Relaxed surfaces of InCrNbO7 (P-1)

Miller indices refer to the conventional cell with roughly a = 5.7 Å, b = 6.8 Å, c = 8.2 Å, alpha = 95.7°, beta = 90.9°, gamma = 97.3°. A slab's termination, or an adsorbate's site, needn't be the most stable one. Unless it was free, the lattice is the bulk crystal's, which may come from another functional.

A (010) slab (4 Cr, 4 In, 4 Nb and 28 O atoms), relaxed in r2SCAN+rVV10:
40
Lattice="5.7226 0 0 0.1487 8.221 0 0 0 26.6298" pbc="T T F"
O 5.127 0.922 7.427
O 2.397 6.212 7.39
O 5.097 6.187 7.529
O 3.727 3.777 7.671
O 2.27 0.943 7.908
In 0.934 7.686 7.949
Cr 3.717 5.466 8.061
Nb 3.791 1.878 8.225
O 3.632 5.621 9.622
O 4.174 1.827 9.985
O 0.872 7.293 9.962
O 1.441 3.146 10.175
Cr 1.294 3.526 11.692
Nb 1.444 7.152 11.664
O 3.045 7.945 11.7
O 1.455 5.2 11.915
In 4.144 1.384 11.983
O 5.567 3.048 12.255
O 0.032 0.075 12.482
O 2.499 2.738 12.563
O 4.019 1.341 14.148
O 1.701 6.899 14.067
O 4.356 6.59 14.375
In 5.631 0.032 14.647
O 2.745 4.437 14.714
O 1.156 1.692 14.929
Cr 2.907 6.111 14.937
Nb 2.756 2.486 14.966
O 2.759 6.491 16.455
O 5.749 7.811 16.645
O 3.328 2.345 16.668
O 0.568 4.016 17.008
Nb 0.409 7.76 18.405
Cr 0.484 4.171 18.569
O 1.782 0.474 18.722
In 3.266 1.951 18.681
O 0.473 5.86 18.959
O 4.826 3.451 19.101
O 4.647 0.494 19.203
O 1.804 3.425 19.24

A (001) slab (4 Cr, 4 In, 4 Nb and 28 O atoms), relaxed in r2SCAN+rVV10:
40
Lattice="5.7226 0 0 -0.8356 6.7346 0 0 0 32.1452" pbc="T T F"
O 1.301 4.738 7.602
O 2.644 0.369 8.825
Cr 1.15 5.481 8.965
O -0.407 5.431 9.488
O 2.12 4.833 10.118
O 4.137 2.731 10.346
Nb 3.383 1.091 10.467
In 4.028 4.64 11.135
O 4.642 0.064 11.432
O 1.925 1.171 11.485
O -0.108 5.057 12.481
O 2.753 4.111 12.777
In 0.514 0.456 12.853
O 0.423 2.451 13.419
Nb 1.142 4.101 13.558
O 1.356 6.426 14.086
O 4.02 6.696 14.449
O 3.235 1.989 14.869
Cr 3.393 0.435 15.003
O 1.216 4.184 15.533
O 2.39 6.691 16.612
Cr 1.048 3.706 17.142
O 1.206 2.152 17.276
O -0.414 4.18 17.696
O 2.25 4.449 18.059
Nb 3.299 0.04 18.587
O 4.018 1.691 18.726
In 3.927 3.685 19.293
O 1.688 0.03 19.369
O 3.713 5.819 19.665
O 2.516 2.97 20.66
O -0.201 4.077 20.713
In -0.423 6.235 21.011
Nb 1.058 3.05 21.678
O 0.304 1.41 21.799
O 1.485 6.043 22.027
O 4.013 5.445 22.658
Cr 2.455 5.395 23.18
O 1.797 3.772 23.32
O 2.304 6.138 24.543

A (100) slab (4 Cr, 4 In, 4 Nb and 28 O atoms), relaxed in r2SCAN+rVV10:
40
Lattice="6.7863 0 0 -0.8396 8.1794 0 0 0 25.166" pbc="T T F"
O 6.233 1.091 7.378
O 4.665 5.762 7.506
O 3.217 1.286 7.65
In 1.316 0.812 8.12
Nb 4.837 1.585 8.501
O 4.865 3.447 8.892
Cr 4.299 5.098 8.883
O 0.57 7.187 9.021
O 2.73 5.153 9.1
O 0.693 2.121 9.633
O 4.863 0.608 10.006
O 5.063 5.952 10.13
Nb 0.553 6.454 10.693
O 0.503 4.529 10.908
Cr 1.067 2.928 11.045
O 2.617 2.872 11.295
O 2.133 6.911 11.395
In 4.136 7.331 11.529
O -0.512 7.473 11.875
O 0.283 2.216 12.27
O 4.254 5.611 12.896
O 5.05 0.354 13.291
In 0.402 0.496 13.637
O 2.405 0.915 13.771
O 1.921 4.955 13.871
Cr 3.471 4.899 14.121
O 4.035 3.298 14.258
Nb 3.985 1.373 14.473
O 6.26 1.875 15.036
O -0.326 7.218 15.16
O 3.845 5.705 15.533
O 3.968 0.639 16.145
O 1.807 2.674 16.066
Cr 0.238 2.729 16.283
O -0.328 4.379 16.274
Nb -0.3 6.242 16.665
In 3.221 7.015 17.046
O 1.321 6.54 17.516
O -0.128 2.065 17.66
O 5.09 6.736 17.788

A (010) slab (6 Cr, 6 In, 6 Nb and 42 O atoms), relaxed in r2SCAN+rVV10 with the first 24 atoms held:
60
Lattice="5.7226 0 0 0.1487 8.221 0 0 0 33.327" pbc="T T F"
O 0.018 0.06 12.484
O 2.489 2.708 12.542
O 4.033 1.357 14.145
O 1.711 6.929 14.087
O 4.368 6.605 14.405
O 2.75 4.447 14.626
In 5.635 0.048 14.659
O 1.183 1.685 14.947
Cr 2.911 6.106 14.93
Nb 2.771 2.506 14.952
O 2.749 6.405 16.463
O 3.369 2.463 16.65
O 5.718 7.883 16.678
O 0.615 3.94 16.864
O 2.033 0.439 18.38
Cr 0.453 4.24 18.397
Nb 0.593 7.839 18.375
In 3.304 2.076 18.668
O 0.614 5.898 18.701
O 4.719 3.741 18.922
O 4.905 0.768 19.182
O 1.653 3.416 19.24
O 3.198 2.065 20.843
O 0.876 7.637 20.785
O 5.125 0.893 7.421
O 2.399 6.188 7.395
O 5.099 6.16 7.528
O 3.728 3.751 7.663
O 2.267 0.919 7.904
In 0.933 7.66 7.95
Cr 3.719 5.438 8.061
Nb 3.79 1.852 8.216
O 3.639 5.587 9.623
O 4.172 1.802 9.976
O 0.865 7.273 9.965
O 1.436 3.163 10.162
Cr 1.29 3.519 11.684
Nb 1.434 7.14 11.669
O 3.036 7.931 11.7
O 1.454 5.191 11.934
In 4.139 1.368 11.975
O 5.561 3.037 12.237
O 3.526 7.309 21.09
In 4.799 0.756 21.352
O 1.91 5.154 21.393
O 0.329 2.414 21.627
Cr 2.075 6.827 21.643
Nb 1.93 3.206 21.658
O 1.928 7.183 23.165
O 4.767 0.322 23.351
O 2.5 3.073 23.362
O 5.448 4.759 23.704
Nb 5.148 0.273 25.111
Cr 5.368 4.907 25.266
O 0.949 1.206 25.423
In 2.431 2.685 25.377
O 5.359 6.594 25.664
O 3.988 4.186 25.799
O 3.813 1.231 25.906
O 0.966 4.158 25.932
